Relaxed point defects in SrSn2O3 (Pcca)

Each is one defect in a periodic cell, named by the atoms that it adds and removes. Nearby atoms may have rearranged, and its site needn't be the most stable one. Unless it was free, the lattice is the bulk crystal's, which may come from another functional.

One interstitial Ag atom (AgO24Sn16Sr8, charge +2, atomic moments summing to 0.8 μB), loosely relaxed in r2SCAN+rVV10:
49
Lattice="5.6861 9.6403 0 5.6861 -9.6403 0 5.6861 0 -9.8311" pbc="T T T"
O 14.616 1.59 -9.396
O 10.917 7.959 -9.367
O 10.971 -1.615 -9.333
O 8.857 1.498 -9.315
Sn 10.649 -6.89 -9.064
Sn 9.294 -2.862 -8.952
Sn 14.919 -2.708 -8.908
Sn 10.389 2.714 -8.701
Sr 7.072 -0.124 -8.64
Sr 12.771 0.078 -8.644
O 5.738 1.573 -7.465
O 8.519 -1.679 -7.379
O 14.203 -1.484 -7.382
Ag 8.556 4.638 -7.373
O 11.325 1.548 -7.281
Sr 9.981 -0.145 -6.114
Sr 4.28 0.082 -6.134
Sn 6.668 2.718 -6.025
Sn 7.82 6.926 -5.858
Sn 7.742 -2.861 -5.812
Sn 12.09 2.728 -5.686
O 8.125 -8.061 -5.356
O 11.815 -1.71 -5.385
O 6.073 -1.608 -5.431
O 8.205 1.492 -5.437
O 5.41 1.808 -4.611
O 8.931 8.004 -4.48
O 8.936 -1.695 -4.425
O 10.957 1.474 -4.328
Sn 9.324 -6.787 -4.057
Sn 10.612 -2.903 -4.003
Sn 4.951 -2.803 -4.037
Sn 9.291 2.706 -3.972
Sr 7.099 -0.03 -3.77
Sr 12.82 -0.044 -3.615
O 11.361 -1.679 -2.462
O 5.674 -1.575 -2.468
O 2.962 1.558 -2.491
O 8.403 1.563 -2.431
Sr 9.925 -0.027 -1.302
Sr 4.27 -0.024 -1.15
Sn 7.77 -6.926 -0.952
Sn 6.407 -2.807 -0.901
Sn 7.732 2.865 -0.864
Sn 6.429 6.752 -0.911
O 6.1 -8.149 -0.588
O 2.419 -1.676 -0.51
O 8.116 -1.635 -0.457
O 5.956 1.831 -0.301

One interstitial Ag atom (AgO48Sn32Sr16, charge -1), relaxed in r2SCAN+rVV10:
97
Lattice="0 9.6403 -9.8311 0 9.6403 9.8311 11.3721 9.6403 0" pbc="T T T"
Sr 1.413 9.698 -8.607
O 8.535 17.682 -7.366
O 11.33 20.904 -7.359
Sr 4.262 9.642 -6.15
Sr 9.943 19.297 -6.137
Sn 6.439 12.426 -5.808
Sn 0.767 12.484 -5.831
Sn 7.779 16.498 -5.787
O 0.406 8.07 -5.41
O 2.433 11.234 -5.434
O 6.104 17.712 -5.401
O 3.247 8.069 -4.448
O 5.275 11.217 -4.445
O 8.939 17.707 -4.418
O 10.948 20.842 -4.42
Sn 3.589 12.423 -4.049
Sn 9.291 12.424 -4.035
Sn 4.919 16.508 -4.038
Sn 10.626 16.498 -4.025
Sn 9.301 22.067 -4.027
Sr 1.405 9.654 -3.711
Sr 7.109 19.288 -3.686
O 0.015 8.036 -2.459
O 5.683 8.059 -2.473
O 2.841 11.226 -2.47
O 8.529 11.233 -2.469
O 5.687 17.692 -2.458
O 8.527 20.881 -2.447
Sr 4.251 9.617 -1.22
Sr 9.966 9.678 -1.214
Sr 4.259 19.309 -1.246
Sr 9.956 19.261 -1.243
Sn 2.073 2.86 -0.852
Sn 0.77 6.788 -0.856
Sn 6.457 6.869 -0.892
Sn 2.083 12.406 -0.889
Sn 7.764 12.417 -0.881
Sn 0.756 16.521 -0.894
Sn 6.43 16.498 -0.889
Sn 7.778 22.068 -0.873
O 0.39 1.666 -0.455
O 2.447 7.991 -0.466
O 8.145 8.076 -0.485
O 0.416 11.187 -0.489
O 6.073 11.213 -0.486
O 2.425 17.736 -0.495
O 8.113 17.695 -0.496
O 6.095 20.872 -0.486
O 5.312 8.095 0.468
O 3.24 11.199 0.483
O 8.904 11.195 0.473
O 5.267 17.715 0.478
O 10.957 17.697 0.465
O 8.946 20.842 0.489
O 3.256 20.857 0.461
O 10.974 27.364 0.482
Sn 3.645 6.798 0.886
Sn 4.917 12.414 0.882
Sn 10.574 12.49 0.916
Sn 3.579 16.525 0.871
Sn 9.293 16.49 0.881
Sn 10.63 22.037 0.88
Sn 4.905 22.074 0.897
Sn 9.296 26.149 0.881
Sr 1.43 9.583 1.226
Sr 7.107 9.641 1.232
Sr 7.102 19.281 1.208
Ag 1.492 4.766 1.561
O 0.017 11.203 2.448
O 2.824 17.714 2.443
O 8.521 17.687 2.446
O 2.884 8.001 2.461
O 5.678 11.241 2.463
O 5.688 20.869 2.455
Sr 4.266 9.627 3.685
Sr 9.946 19.275 3.679
Sn 2.071 6.802 4.005
Sn 0.758 12.411 4.018
Sn 6.431 12.428 4.042
Sn 2.078 16.509 4.014
Sn 7.768 16.491 4.018
O 0.402 8.048 4.394
O 2.435 11.215 4.419
O 8.112 11.228 4.439
O 6.092 17.699 4.42
O 8.12 20.863 4.424
O 3.263 8.081 5.401
O 5.274 11.211 5.409
O 8.932 17.701 5.378
O 10.961 20.849 5.386
Sn 3.591 12.425 5.809
Sn 4.923 16.5 5.796
Sn 10.618 16.501 5.792
Sr 1.435 9.631 6.116
Sr 7.109 19.282 6.132
O 2.823 11.245 7.371
O 11.368 17.708 7.362

One interstitial B atom (BO24Sn16Sr8, charge +1), loosely relaxed in r2SCAN+rVV10:
49
Lattice="5.6861 9.6403 0 5.6861 -9.6403 0 5.6861 0 -9.8311" pbc="T T T"
O 14.411 1.634 -9.614
O 10.982 -1.611 -9.483
O 10.904 8.059 -9.385
Sn 10.391 -6.838 -9.195
Sn 9.261 -2.75 -9.058
Sn 9.272 6.828 -8.921
Sr 12.812 -0.025 -8.691
Sr 6.936 -0.026 -8.6
Sn 10.624 2.824 -8.633
O 8.626 1.875 -7.937
O 10.931 -8.088 -7.644
O 8.587 -1.534 -7.472
O 14.171 -1.619 -7.358
O 11.603 1.59 -7.255
B 8.081 2.125 -6.698
Sr 10.219 -0.168 -6.193
Sn 5.962 3.065 -6.243
Sr 4.182 0.005 -6.126
Sn 7.826 -2.796 -5.952
Sn 7.864 6.775 -5.754
O 6.127 -1.564 -5.6
O 8.626 1.601 -5.553
Sn 12.219 2.761 -5.611
O 11.891 -1.702 -5.306
O 8.197 -8.041 -5.207
O 8.984 -1.631 -4.551
O 5.383 1.673 -4.585
O 9.027 8.023 -4.387
O 11.072 1.511 -4.253
Sn 5.071 -2.786 -4.142
Sn 9.429 -6.796 -3.976
Sn 10.615 -2.875 -4.017
Sr 7.171 0.049 -4.017
Sn 9.45 2.793 -3.9
Sr 12.862 -0.078 -3.561
O 5.858 -1.531 -2.604
O 8.397 1.544 -2.574
O 11.325 -1.64 -2.458
O 2.871 1.601 -2.306
Sr 4.328 -0.11 -1.384
Sr 9.863 -0.042 -1.343
Sn 7.589 -6.733 -1.06
Sn 7.459 2.75 -1.074
Sn 6.495 -2.799 -1.018
Sn 6.425 6.862 -0.883
O 6.073 -8.054 -0.627
O 8.136 -1.637 -0.494
O 2.394 -1.465 -0.544
O 5.792 1.564 -0.332

One interstitial B atom (BO24Sn16Sr8, charge -1, atomic moments summing to 1.1 μB), loosely relaxed in r2SCAN+rVV10:
49
Lattice="5.6861 9.6403 0 5.6861 -9.6403 0 5.6861 0 -9.8311" pbc="T T T"
O 14.548 1.727 -9.588
O 10.974 -1.592 -9.307
O 8.864 1.592 -9.327
Sn 10.547 -6.768 -9.199
O 10.907 8.19 -9.247
Sn 9.278 -2.801 -8.945
Sn 9.245 6.941 -8.904
Sr 12.778 0.148 -8.817
Sr 7.099 0.083 -8.431
Sn 9.764 2.97 -8.018
O 5.44 1.751 -7.526
O 14.092 -1.475 -7.386
O 11.307 1.552 -7.434
O 8.57 -1.673 -7.338
Sr 4.307 0.022 -6.195
Sr 10.164 -0.237 -6.138
B 8.273 2.233 -6.056
O 8.007 0.937 -6.02
Sn 6.047 3.163 -6.045
Sn 12.232 2.709 -5.908
Sn 7.835 6.841 -5.828
Sn 7.803 -2.779 -5.716
O 8.175 -8.134 -5.429
O 6.127 -1.544 -5.395
O 11.825 -1.763 -5.245
O 5.307 1.736 -4.572
O 11.104 1.535 -4.518
O 8.977 8.059 -4.474
O 8.991 -1.615 -4.344
Sn 9.261 -6.842 -4.053
Sn 4.967 -2.781 -4.063
Sn 9.617 2.984 -4.032
Sn 10.614 -2.868 -3.854
Sr 12.848 -0.054 -3.654
Sr 7.04 0.128 -3.648
O 8.731 1.645 -2.732
O 5.641 -1.61 -2.473
O 2.895 1.544 -2.478
O 11.405 -1.596 -2.365
Sr 9.923 0.036 -1.292
O 6.427 1.046 -1.202
Sn 7.592 2.689 -1.239
Sr 4.273 0.026 -1.139
Sn 7.786 -6.879 -0.941
Sn 6.433 -2.773 -0.897
Sn 6.402 6.922 -0.714
O 6.104 -8.084 -0.566
O 8.139 -1.598 -0.513
O 2.401 -1.53 -0.381

One interstitial B atom (BO24Sn16Sr8, charge -3), loosely relaxed in r2SCAN+rVV10:
49
Lattice="5.6861 9.6403 0 5.6861 -9.6403 0 5.6861 0 -9.8311" pbc="T T T"
O 14.506 1.678 -9.571
O 10.971 -1.533 -9.405
O 8.931 1.612 -9.321
O 10.936 8.226 -9.272
Sn 10.437 -6.702 -9.139
Sn 9.284 -2.708 -9.022
Sn 9.282 6.954 -8.923
Sr 12.742 0.133 -8.791
Sr 7.107 0.202 -8.406
Sn 9.8 3.02 -7.988
O 11.053 -7.793 -7.466
O 8.599 -1.604 -7.389
O 14.128 -1.491 -7.391
O 11.351 1.546 -7.36
Sn 6.417 3.646 -6.542
Sr 4.374 0.03 -6.156
Sr 10.087 -0.122 -6.059
O 7.857 0.921 -6.016
B 8.147 2.244 -5.978
Sn 7.814 6.79 -5.881
Sn 7.849 -2.798 -5.82
Sn 12.229 2.689 -5.802
O 6.162 -1.611 -5.465
O 8.196 -8.132 -5.43
O 11.832 -1.738 -5.306
O 8.98 7.907 -4.5
O 8.994 -1.674 -4.389
O 11.141 1.469 -4.416
Sn 5.02 -2.865 -4.129
Sn 9.568 2.974 -4.095
Sn 9.453 -7.041 -3.988
Sn 10.655 -2.869 -3.908
O 4.854 0.913 -3.929
Sr 12.945 -0.078 -3.696
Sr 7.055 0.043 -3.649
O 8.7 1.623 -2.741
O 5.68 -1.731 -2.499
O 11.41 -1.549 -2.414
O 2.641 1.688 -2.4
Sr 4.293 0.112 -1.376
Sr 9.976 0.108 -1.294
O 6.445 1.015 -1.154
Sn 7.59 2.664 -1.232
Sn 6.451 -2.792 -0.878
Sn 7.746 -6.789 -0.811
Sn 6.435 6.995 -0.758
O 8.171 -1.595 -0.532
O 2.404 -1.421 -0.45
O 6.07 -7.995 -0.447

One interstitial B atom (BO24Sn16Sr8, charge -2, atomic moments summing to 0.6 μB), loosely relaxed in r2SCAN+rVV10:
49
Lattice="5.6861 9.6403 0 5.6861 -9.6403 0 5.6861 0 -9.8311" pbc="T T T"
O 14.558 1.726 -9.61
O 10.999 -1.609 -9.321
O 8.881 1.558 -9.287
O 10.911 8.18 -9.269
Sn 10.557 -6.762 -9.186
Sn 9.303 -2.82 -8.945
Sn 14.929 -2.693 -8.918
Sr 12.79 0.157 -8.826
Sr 7.094 0.075 -8.408
Sn 9.747 2.942 -7.913
O 5.418 1.742 -7.533
O 14.117 -1.448 -7.396
O 11.375 1.522 -7.415
O 8.598 -1.697 -7.337
Sr 4.326 0.05 -6.167
Sr 10.113 -0.157 -6.116
B 8.184 2.162 -6.08
O 7.887 0.839 -6.038
Sn 6.043 3.195 -6.029
Sn 12.244 2.706 -5.891
Sn 7.816 6.868 -5.852
Sn 7.817 -2.784 -5.707
O 8.194 -8.121 -5.399
O 6.115 -1.574 -5.404
O 11.815 -1.716 -5.27
O 11.117 1.548 -4.477
O 5.287 1.741 -4.532
O 8.965 8.059 -4.481
O 8.995 -1.612 -4.335
Sn 9.526 2.967 -4.155
Sn 4.952 -2.785 -4.069
Sn 9.272 -6.807 -4.032
Sn 10.635 -2.855 -3.881
Sr 12.854 -0.025 -3.658
Sr 7.022 0.14 -3.672
O 8.727 1.644 -2.755
O 5.63 -1.606 -2.483
O 11.427 -1.587 -2.377
O 2.9 1.539 -2.445
Sr 9.944 0.056 -1.319
Sn 7.606 2.693 -1.258
O 6.435 1.051 -1.212
Sr 4.283 0.032 -1.123
Sn 7.817 -6.894 -0.89
Sn 6.447 -2.771 -0.924
Sn 6.415 6.925 -0.728
O 6.12 -8.094 -0.55
O 8.148 -1.584 -0.537
O 2.418 -1.542 -0.374

One interstitial B atom (BO24Sn16Sr8, atomic moments summing to 0.5 μB), loosely relaxed in r2SCAN+rVV10:
49
Lattice="5.6861 9.6403 0 5.6861 -9.6403 0 5.6861 0 -9.8311" pbc="T T T"
O 14.51 1.629 -9.529
O 10.967 -1.566 -9.428
O 10.928 8.049 -9.367
Sn 10.524 -6.843 -9.211
Sn 9.271 -2.751 -9.026
Sn 9.275 6.823 -8.955
Sn 10.414 2.749 -8.839
Sr 12.825 0.011 -8.679
Sr 7.007 0.02 -8.635
O 8.559 1.761 -7.672
O 5.354 1.572 -7.625
O 8.558 -1.554 -7.447
O 14.184 -1.631 -7.388
O 11.473 1.578 -7.379
B 8.036 2.109 -6.469
Sr 10.127 -0.102 -6.199
Sr 4.229 -0.002 -6.176
Sn 5.948 3.094 -6.185
Sn 7.816 -2.775 -5.892
Sn 12.172 2.767 -5.791
Sn 7.83 6.779 -5.8
O 6.135 -1.541 -5.527
O 8.149 -8.073 -5.412
O 11.842 -1.696 -5.37
O 8.548 1.592 -5.31
O 5.331 1.668 -4.587
O 8.967 -1.596 -4.502
O 8.996 8.013 -4.448
O 11.101 1.546 -4.34
Sn 9.319 -6.827 -4.095
Sn 5.037 -2.778 -4.126
Sn 10.602 -2.848 -4.023
Sr 7.128 0.08 -3.878
Sn 9.521 2.812 -3.816
Sr 12.843 -0.063 -3.675
O 5.78 -1.546 -2.557
O 11.359 -1.621 -2.474
O 2.905 1.526 -2.509
O 8.481 1.56 -2.491
Sr 4.308 -0.051 -1.354
Sr 9.913 -0.04 -1.297
Sn 7.721 -6.802 -1.123
Sn 6.463 -2.784 -0.962
Sn 7.566 2.773 -0.982
Sn 6.446 6.872 -0.891
O 6.12 -8.107 -0.642
O 8.136 -1.619 -0.507
O 2.419 -1.489 -0.535
O 5.941 1.535 -0.459

One interstitial B atom (BO24Sn16Sr8, charge +2, atomic moments summing to 0.6 μB), loosely relaxed in r2SCAN+rVV10:
49
Lattice="5.6861 9.6403 0 5.6861 -9.6403 0 5.6861 0 -9.8311" pbc="T T T"
O 14.471 1.602 -9.569
O 10.967 -1.61 -9.469
O 10.896 8.028 -9.397
Sn 10.425 -6.844 -9.162
Sn 9.254 -2.756 -9.042
Sn 9.256 6.801 -8.945
Sr 12.807 -0.05 -8.691
Sn 10.725 2.87 -8.708
Sr 6.919 -0.076 -8.619
O 8.61 1.92 -8.013
O 5.341 1.601 -7.554
O 8.578 -1.514 -7.465
O 14.178 -1.638 -7.376
O 11.571 1.602 -7.285
B 8.188 2.113 -6.771
Sr 10.211 -0.17 -6.181
Sn 5.976 3.048 -6.152
Sr 4.176 -0.019 -6.14
Sn 7.814 -2.781 -5.943
Sn 7.855 6.778 -5.768
O 6.126 -1.544 -5.581
O 8.53 1.632 -5.573
Sn 12.21 2.768 -5.641
O 11.879 -1.694 -5.326
O 8.182 -8.05 -5.219
O 5.366 1.712 -4.592
O 8.975 -1.611 -4.536
O 9.013 8.023 -4.407
O 11.045 1.517 -4.293
Sn 5.052 -2.784 -4.139
Sn 10.606 -2.871 -4.035
Sr 7.15 0.029 -3.955
Sn 9.356 -6.821 -3.939
Sn 9.479 2.83 -3.866
Sr 12.852 -0.099 -3.569
O 5.814 -1.53 -2.59
O 8.431 1.562 -2.574
O 11.324 -1.664 -2.471
O 2.864 1.615 -2.314
Sr 4.316 -0.105 -1.348
Sr 9.861 -0.077 -1.342
Sn 7.572 -6.712 -1.054
Sn 6.467 -2.804 -1.013
Sn 7.545 2.753 -1.041
Sn 6.425 6.833 -0.899
O 6.074 -8.045 -0.598
O 8.118 -1.648 -0.508
O 2.384 -1.483 -0.544
O 5.854 1.579 -0.367

One interstitial B atom (BO24Sn16Sr8, charge +3), loosely relaxed in r2SCAN+rVV10:
49
Lattice="5.6861 9.6403 0 5.6861 -9.6403 0 5.6861 0 -9.8311" pbc="T T T"
O 10.961 -1.807 -9.578
O 10.907 7.728 -9.587
O 14.614 1.395 -9.355
Sn 10.523 -6.929 -9.066
Sn 9.306 -2.955 -9.013
Sn 10.63 2.703 -8.872
Sn 9.256 6.679 -8.9
Sr 6.863 -0.49 -8.637
Sr 12.718 -0.245 -8.638
O 8.52 1.509 -8.127
O 8.667 -1.653 -7.462
O 14.393 -1.548 -7.381
O 11.586 1.648 -7.375
O 6.244 1.826 -7.272
B 7.655 1.792 -7.106
Sr 10.007 0.087 -6.245
Sr 4.198 0.262 -6.134
Sn 7.835 -2.697 -5.839
O 8.034 1.959 -5.757
Sn 12.169 2.955 -5.805
Sn 7.879 7.016 -5.766
O 6.153 -1.342 -5.677
O 11.872 -1.387 -5.535
Sn 6.215 3.298 -5.461
O 8.148 -7.795 -5.179
O 8.978 -1.404 -4.521
O 10.911 1.752 -4.462
O 3.351 -1.323 -4.425
Sn 5.021 -2.652 -4.307
Sn 10.656 -2.677 -4.253
O 5.263 1.832 -4.344
Sr 7.106 0.105 -3.862
Sn 9.396 2.982 -3.858
Sn 9.212 -6.706 -3.699
Sr 12.732 0.127 -3.679
O 5.865 -1.617 -2.664
O 11.405 -1.623 -2.605
O 8.515 1.616 -2.515
O 2.804 1.585 -2.193
Sr 4.247 -0.298 -1.436
Sr 9.835 -0.229 -1.325
Sn 6.462 6.666 -1.157
Sn 6.494 -2.948 -1.115
Sn 7.649 2.62 -0.836
Sn 7.668 -6.897 -0.689
O 8.101 -1.797 -0.476
O 2.4 -1.748 -0.528
O 6.048 -8.194 -0.434
O 5.929 1.393 -0.432

One interstitial C atom (CO24Sn16Sr8, charge +2), loosely relaxed in r2SCAN+rVV10:
49
Lattice="5.6861 9.6403 0 5.6861 -9.6403 0 5.6861 0 -9.8311" pbc="T T T"
O 8.996 1.738 -9.487
O 14.664 1.811 -9.458
O 10.95 -1.379 -9.375
O 11.006 8.245 -9.425
Sn 9.28 -2.679 -9.214
Sn 15.015 -2.645 -9.109
Sn 10.531 -6.603 -8.871
Sn 10.658 2.899 -8.945
Sr 7.236 0.099 -8.78
Sr 12.898 0.15 -8.711
O 8.457 -1.641 -7.571
O 14.253 -1.537 -7.466
O 11.379 1.593 -7.417
O 6.169 1.561 -6.975
Sr 10.102 -0.27 -6.378
Sr 4.398 -0.147 -6.089
Sn 7.744 -2.929 -6.042
C 6.906 1.999 -6.024
Sn 7.829 6.753 -6.002
O 8.027 1.395 -5.765
Sn 12.14 2.64 -5.799
O 8.148 -8.26 -5.473
O 11.828 -1.77 -5.465
O 6.126 -1.762 -5.372
O 8.967 -1.761 -4.683
O 8.978 7.871 -4.557
O 10.91 1.361 -4.51
Sn 9.4 2.709 -4.156
Sn 6.229 3.262 -4.21
Sn 9.116 -7.038 -4.07
Sn 10.604 -2.897 -4.093
Sn 4.94 -2.952 -3.999
O 5.182 1.338 -3.94
Sr 12.846 -0.248 -3.749
Sr 7.256 -0.327 -3.649
O 8.495 1.597 -2.641
O 5.652 -1.686 -2.464
O 11.244 -1.621 -2.536
O 2.551 1.617 -2.496
Sr 4.368 0.195 -1.413
Sr 10.055 0.181 -1.285
Sn 7.778 2.927 -1.068
Sn 7.782 -6.678 -0.919
Sn 6.427 6.939 -0.938
Sn 6.459 -2.692 -0.804
O 2.433 -1.426 -0.718
O 8.144 -1.393 -0.643
O 6.15 1.772 -0.533
O 6.057 -7.738 -0.294

One interstitial C atom (CO24Sn16Sr8, charge -2), loosely relaxed in r2SCAN+rVV10:
49
Lattice="5.6861 9.6403 0 5.6861 -9.6403 0 5.6861 0 -9.8311" pbc="T T T"
O 14.563 1.819 -9.574
O 10.976 -1.423 -9.333
O 8.912 1.712 -9.323
O 10.956 8.294 -9.278
Sn 9.293 -2.663 -9.081
Sn 10.507 -6.659 -9.049
Sn 14.98 -2.614 -8.972
Sr 12.8 0.25 -8.775
Sr 7.136 0.204 -8.452
Sn 9.717 3.01 -7.873
O 8.557 -1.645 -7.424
O 14.148 -1.453 -7.411
O 11.317 1.61 -7.377
O 5.441 1.815 -7.399
Sn 6.413 3.388 -6.268
Sr 10.133 -0.2 -6.162
Sr 4.418 -0.026 -6.125
O 7.895 0.816 -6.05
C 8.203 2.137 -6.021
Sn 7.856 6.821 -5.908
Sn 7.853 -2.84 -5.83
Sn 12.247 2.696 -5.802
O 8.198 -8.167 -5.459
O 6.17 -1.686 -5.39
O 11.85 -1.765 -5.309
O 11.088 1.461 -4.485
O 8.991 7.919 -4.495
O 9.017 -1.693 -4.434
Sn 9.501 2.915 -4.219
Sn 9.429 -7.024 -4.034
Sn 5.01 -2.859 -4.02
O 4.96 1.022 -3.988
Sn 10.663 -2.861 -3.891
Sr 12.923 -0.079 -3.707
Sr 7.104 0.024 -3.639
O 8.716 1.67 -2.758
O 5.675 -1.655 -2.44
O 11.386 -1.52 -2.409
O 2.652 1.688 -2.429
Sr 4.332 0.202 -1.345
Sr 10.005 0.189 -1.291
Sn 7.63 2.757 -1.266
O 6.48 1.126 -1.126
Sn 7.765 -6.73 -0.872
Sn 6.466 -2.685 -0.813
Sn 6.439 7.036 -0.759
O 8.18 -1.467 -0.541
O 2.419 -1.365 -0.491
O 6.082 -7.902 -0.426

One interstitial C atom (CO24Sn16Sr8, charge -4), loosely relaxed in r2SCAN+rVV10:
49
Lattice="5.6861 9.6403 0 5.6861 -9.6403 0 5.6861 0 -9.8311" pbc="T T T"
O 10.752 -1.672 -9.569
O 9.135 1.657 -9.56
O 11.218 8.236 -9.606
Sn 10.956 2.606 -9.183
Sn 8.961 -2.564 -9.119
O 14.551 0.683 -9.079
Sr 6.963 0.407 -8.951
Sn 11.151 -5.948 -8.483
Sn 8.889 5.927 -8.539
Sr 12.596 -0.596 -8.344
O 8.357 -1.207 -7.587
O 11.462 1.479 -7.458
C 7.19 4.85 -7.463
O 14.252 -2.034 -7.155
O 5.938 1.966 -7.172
Sr 4.219 0.12 -6.37
Sr 9.798 0.229 -6.197
Sn 7.628 -2.529 -6.071
Sn 12.181 2.779 -5.947
Sn 7.469 6.429 -5.811
O 11.602 -1.494 -5.721
Sn 6.75 3.298 -5.725
O 8.115 -8.067 -5.499
O 6.05 -1.322 -5.543
O 8.299 1.885 -5.188
O 8.808 -1.449 -4.639
O 11.062 1.644 -4.535
Sn 10.486 -2.703 -4.324
Sn 4.858 -2.562 -4.193
Sn 9.309 -6.913 -4.076
O 3.48 -1.122 -4.101
O 5.007 1.285 -3.99
Sr 12.761 -0.043 -3.785
Sr 7.072 0.205 -3.77
Sn 9.513 2.744 -3.656
O 11.166 -1.586 -2.685
O 5.974 -1.69 -2.534
O 2.555 1.741 -2.484
O 8.839 1.269 -2.294
Sr 4.295 0.043 -1.678
Sr 9.381 -0.824 -1.087
Sn 6.416 6.957 -1.069
Sn 6.082 -3.088 -0.975
Sn 2.435 3.138 -0.941
O 2.41 -1.378 -0.836
O 6.314 1.208 -0.546
Sn 8.236 2.223 -0.43
O 6.343 -7.111 -0.196
O 7.817 -2.407 -0.138

One interstitial C atom (CO24Sn16Sr8, charge -3, atomic moments summing to 0.5 μB), loosely relaxed in r2SCAN+rVV10:
49
Lattice="5.6861 9.6403 0 5.6861 -9.6403 0 5.6861 0 -9.8311" pbc="T T T"
O 14.544 1.753 -9.571
O 10.986 -1.471 -9.383
O 8.917 1.662 -9.339
O 10.965 8.301 -9.278
Sn 10.485 -6.666 -9.062
Sn 9.302 -2.675 -9.06
Sn 14.994 -2.624 -8.961
Sr 12.784 0.193 -8.791
Sr 7.138 0.221 -8.409
Sn 9.658 2.944 -7.824
O 8.596 -1.619 -7.411
O 14.152 -1.47 -7.4
O 11.392 1.563 -7.368
O 5.436 1.825 -7.425
Sn 6.452 3.483 -6.351
Sr 10.105 -0.127 -6.116
Sr 4.399 0.022 -6.131
C 8.295 2.159 -6.062
O 7.86 0.848 -5.983
Sn 7.837 6.812 -5.884
Sn 7.866 -2.801 -5.822
Sn 12.247 2.708 -5.822
O 8.214 -8.121 -5.447
O 6.176 -1.632 -5.442
O 11.837 -1.733 -5.316
O 11.106 1.489 -4.46
O 8.992 7.937 -4.494
O 9.011 -1.664 -4.409
Sn 9.484 2.936 -4.205
Sn 5.021 -2.849 -4.09
Sn 9.455 -7.011 -4.003
Sn 10.667 -2.844 -3.895
O 4.879 0.951 -3.922
Sr 12.937 -0.047 -3.723
Sr 7.075 0.052 -3.652
O 8.695 1.668 -2.756
O 5.687 -1.689 -2.478
O 11.411 -1.505 -2.415
O 2.634 1.693 -2.412
Sr 4.313 0.17 -1.378
Sr 10.004 0.183 -1.298
Sn 7.613 2.721 -1.237
O 6.458 1.088 -1.135
Sn 6.476 -2.728 -0.857
Sn 7.765 -6.743 -0.839
Sn 6.442 7.045 -0.759
O 8.188 -1.512 -0.555
O 2.425 -1.382 -0.469
O 6.074 -7.916 -0.425

One interstitial C atom (CO24Sn16Sr8, charge -1, atomic moments summing to 0.6 μB), loosely relaxed in r2SCAN+rVV10:
49
Lattice="5.6861 9.6403 0 5.6861 -9.6403 0 5.6861 0 -9.8311" pbc="T T T"
O 14.587 1.801 -9.63
O 8.862 1.656 -9.269
O 10.922 8.242 -9.275
Sn 10.591 -6.716 -9.171
O 10.993 -1.52 -9.249
Sn 9.298 -2.768 -8.956
Sn 14.943 -2.641 -8.942
Sr 12.825 0.236 -8.803
Sr 7.1 0.095 -8.459
Sn 9.654 2.95 -7.822
O 5.477 1.763 -7.523
O 14.131 -1.427 -7.402
O 11.318 1.611 -7.427
O 8.552 -1.679 -7.346
Sr 10.159 -0.216 -6.176
Sr 4.377 0.017 -6.171
C 8.195 2.099 -6.07
O 7.921 0.798 -6.011
Sn 6.146 3.141 -6.016
Sn 12.286 2.73 -5.893
Sn 7.847 6.873 -5.862
Sn 7.824 -2.793 -5.707
O 8.221 -8.137 -5.431
O 11.841 -1.724 -5.267
O 6.126 -1.612 -5.331
O 5.36 1.723 -4.554
O 11.105 1.568 -4.53
O 8.988 8.055 -4.477
O 9.018 -1.61 -4.358
Sn 9.497 2.923 -4.252
Sn 9.319 -6.837 -4.052
Sn 4.946 -2.794 -3.991
Sn 10.651 -2.843 -3.868
Sr 12.88 -0.03 -3.665
Sr 7.048 0.085 -3.613
O 8.732 1.686 -2.801
O 2.924 1.568 -2.46
O 5.609 -1.583 -2.421
O 11.426 -1.555 -2.377
Sr 9.961 0.108 -1.325
Sn 7.628 2.749 -1.286
O 6.462 1.109 -1.199
Sr 4.306 0.099 -1.085
Sn 7.82 -6.83 -0.932
Sn 6.441 -2.711 -0.844
Sn 6.424 6.966 -0.73
O 6.134 -8.029 -0.568
O 8.146 -1.507 -0.531
O 2.429 -1.488 -0.395

One interstitial C atom (CO24Sn16Sr8, charge +1, atomic moments summing to 0.5 μB), loosely relaxed in r2SCAN+rVV10:
49
Lattice="5.6861 9.6403 0 5.6861 -9.6403 0 5.6861 0 -9.8311" pbc="T T T"
O 9.006 1.694 -9.481
O 10.975 -1.415 -9.403
O 14.639 1.812 -9.443
O 11.022 8.197 -9.372
Sn 9.322 -2.721 -9.195
Sn 10.665 2.869 -8.98
Sn 9.335 6.972 -9.027
Sn 10.517 -6.631 -8.866
Sr 7.271 0.05 -8.779
Sr 12.893 0.142 -8.728
O 8.504 -1.672 -7.562
O 11.368 1.567 -7.462
O 14.227 -1.52 -7.424
O 6.225 1.461 -7.008
Sr 10.121 -0.268 -6.361
Sr 4.349 -0.059 -6.069
C 6.983 1.911 -6.075
Sn 7.747 -2.885 -5.995
Sn 7.824 6.767 -5.938
O 8.113 1.318 -5.844
Sn 12.104 2.674 -5.849
O 8.104 -8.2 -5.475
O 11.797 -1.814 -5.409
O 6.104 -1.697 -5.406
O 8.933 -1.683 -4.647
O 10.912 1.382 -4.56
Sn 6.228 3.37 -4.499
O 8.968 7.93 -4.52
Sn 9.396 2.73 -4.089
Sn 9.057 -6.953 -4.02
Sn 4.952 -2.893 -4.021
Sn 10.528 -2.874 -3.994
O 5.105 1.428 -4.001
Sr 12.803 -0.185 -3.771
Sr 7.211 -0.186 -3.714
O 8.588 1.522 -2.593
O 5.703 -1.635 -2.492
O 11.284 -1.581 -2.48
O 2.516 1.574 -2.444
Sr 4.346 0.178 -1.443
Sr 10.06 0.15 -1.225
Sn 7.757 2.891 -1.148
Sn 7.763 -6.719 -0.887
Sn 6.491 -2.693 -0.855
Sn 6.436 6.913 -0.921
O 2.464 -1.495 -0.69
O 8.179 -1.44 -0.585
O 6.146 1.724 -0.572
O 6.045 -7.795 -0.26
